Relaxed structures from a DFT study of CH3 adsorbed on Al-terminated Al3Ta(110)

They can include metastable forms and reference structures, such as a clean host or a free molecule. Learned potentials proposed many of the starting structures, and made any amorphous part.

A slab (Al66CH3Ta18), relaxed in rev-vdW-DF2 with the first 48 atoms held:
88
Lattice="10.8783 0 0 -2.7196 12.8247 0 0 0 25" pbc="T T F"
Al 1.36 2.138 6
Al 4.079 2.138 6
Al 6.799 2.138 6
Al 9.518 2.138 6
Al -1.36 6.412 6
Al 1.36 6.412 6
Al 4.079 6.412 6
Al 6.799 6.412 6
Al -1.36 10.687 6
Al 1.36 10.687 6
Al 4.079 10.687 6
Al 6.799 10.687 6
Al 0 0 7.36
Ta 2.72 0 7.36
Al 5.439 0 7.36
Ta 8.159 0 7.36
Ta 0 4.275 7.36
Al 2.72 4.275 7.36
Ta 5.439 4.275 7.36
Al 8.159 4.275 7.36
Al 0 8.55 7.36
Ta 2.72 8.55 7.36
Al 5.439 8.55 7.36
Ta 8.159 8.55 7.36
Al 1.36 2.138 8.72
Al 4.079 2.138 8.72
Al 6.799 2.138 8.72
Al 9.518 2.138 8.72
Al -1.36 6.412 8.72
Al 1.36 6.412 8.72
Al 4.079 6.412 8.72
Al 6.799 6.412 8.72
Al -1.36 10.687 8.72
Al 1.36 10.687 8.72
Al 4.079 10.687 8.72
Al 6.799 10.687 8.72
Ta 0 0 10.079
Al 2.72 0 10.079
Ta 5.439 0 10.079
Al 8.159 0 10.079
Al 0 4.275 10.079
Ta 2.72 4.275 10.079
Al 5.439 4.275 10.079
Ta 8.159 4.275 10.079
Ta 0 8.55 10.079
Al 2.72 8.55 10.079
Ta 5.439 8.55 10.079
Al 8.159 8.55 10.079
Al 1.357 2.133 11.409
Al 4.077 2.137 11.414
Al 6.799 2.144 11.413
Al 9.514 2.139 11.413
Al 1.36 6.412 11.408
Al 4.082 6.407 11.391
Al 9.516 6.417 11.39
Al -1.357 10.688 11.414
Al 1.362 10.692 11.41
Al 4.084 10.685 11.413
Al 6.799 10.681 11.413
Al 6.799 6.412 11.492
Ta 2.72 0 12.788
Ta 8.159 0 12.796
Ta -0.009 4.276 12.787
Ta 5.418 4.28 12.773
Ta 2.729 8.548 12.786
Ta 8.18 8.546 12.773
Al 5.439 0.004 13.003
Al 2.706 4.263 12.986
Al 8.134 4.328 13.024
Al 5.463 8.499 13.018
Al 0.014 8.562 12.986
Al -2.72 12.821 13.003
Al 4.079 2.149 14.049
Al 9.511 2.144 14.047
Al -1.34 6.444 14.008
Al 1.36 6.413 14.045
Al 4.062 6.38 14.01
Al -1.359 10.676 14.049
Al 4.087 10.68 14.047
Al 1.356 2.137 14.051
Al 6.788 2.153 14.051
Al 1.364 10.687 14.051
Al 6.811 10.671 14.051
Al 6.803 6.418 14.37
C 6.764 6.415 16.374
H 6.033 7.155 16.743
H 6.459 5.426 16.751
H 7.739 6.673 16.816

A slab (Al66CH3Ta18), relaxed in rev-vdW-DF2 with the first 48 atoms held:
88
Lattice="10.8783 0 0 -2.7196 12.8247 0 0 0 25" pbc="T T F"
Al 1.36 2.138 6
Al 4.079 2.138 6
Al 6.799 2.138 6
Al 9.518 2.138 6
Al -1.36 6.412 6
Al 1.36 6.412 6
Al 4.079 6.412 6
Al 6.799 6.412 6
Al -1.36 10.687 6
Al 1.36 10.687 6
Al 4.079 10.687 6
Al 6.799 10.687 6
Al 0 0 7.36
Ta 2.72 0 7.36
Al 5.439 0 7.36
Ta 8.159 0 7.36
Ta 0 4.275 7.36
Al 2.72 4.275 7.36
Ta 5.439 4.275 7.36
Al 8.159 4.275 7.36
Al 0 8.55 7.36
Ta 2.72 8.55 7.36
Al 5.439 8.55 7.36
Ta 8.159 8.55 7.36
Al 1.36 2.138 8.72
Al 4.079 2.138 8.72
Al 6.799 2.138 8.72
Al 9.518 2.138 8.72
Al -1.36 6.412 8.72
Al 1.36 6.412 8.72
Al 4.079 6.412 8.72
Al 6.799 6.412 8.72
Al -1.36 10.687 8.72
Al 1.36 10.687 8.72
Al 4.079 10.687 8.72
Al 6.799 10.687 8.72
Ta 0 0 10.079
Al 2.72 0 10.079
Ta 5.439 0 10.079
Al 8.159 0 10.079
Al 0 4.275 10.079
Ta 2.72 4.275 10.079
Al 5.439 4.275 10.079
Ta 8.159 4.275 10.079
Ta 0 8.55 10.079
Al 2.72 8.55 10.079
Ta 5.439 8.55 10.079
Al 8.159 8.55 10.079
Al 4.077 2.132 11.391
Al 6.799 2.137 11.407
Al 9.521 2.143 11.392
Al 1.359 6.406 11.414
Al 4.076 6.41 11.413
Al 6.797 6.417 11.412
Al 9.516 6.414 11.413
Al -1.359 10.694 11.414
Al 1.362 10.685 11.413
Al 4.081 10.682 11.412
Al 6.803 10.69 11.413
Al 1.36 2.137 11.489
Ta 2.742 0.003 12.772
Ta 8.166 0.003 12.786
Ta -0.022 4.271 12.773
Ta 5.433 4.273 12.786
Ta 2.722 8.542 12.793
Ta 8.157 8.558 12.793
Al 0.025 0.054 13.019
Al 2.695 4.221 13.022
Al 8.145 4.289 12.986
Al 0 8.55 13.008
Al 5.439 8.55 13
Al 2.733 12.81 12.986
Al 4.098 2.105 14.009
Al 6.799 2.137 14.044
Al 9.501 2.17 14.011
Al 4.07 6.404 14.047
Al 6.808 10.696 14.048
Al -1.357 6.402 14.05
Al 1.347 6.394 14.052
Al 6.797 6.415 14.052
Al -1.347 10.707 14.052
Al 1.358 10.698 14.05
Al 4.082 10.685 14.052
Al 1.363 2.137 14.371
C 1.335 2.139 16.376
H 0.623 1.381 16.747
H 2.318 1.901 16.814
H 1.011 3.12 16.756
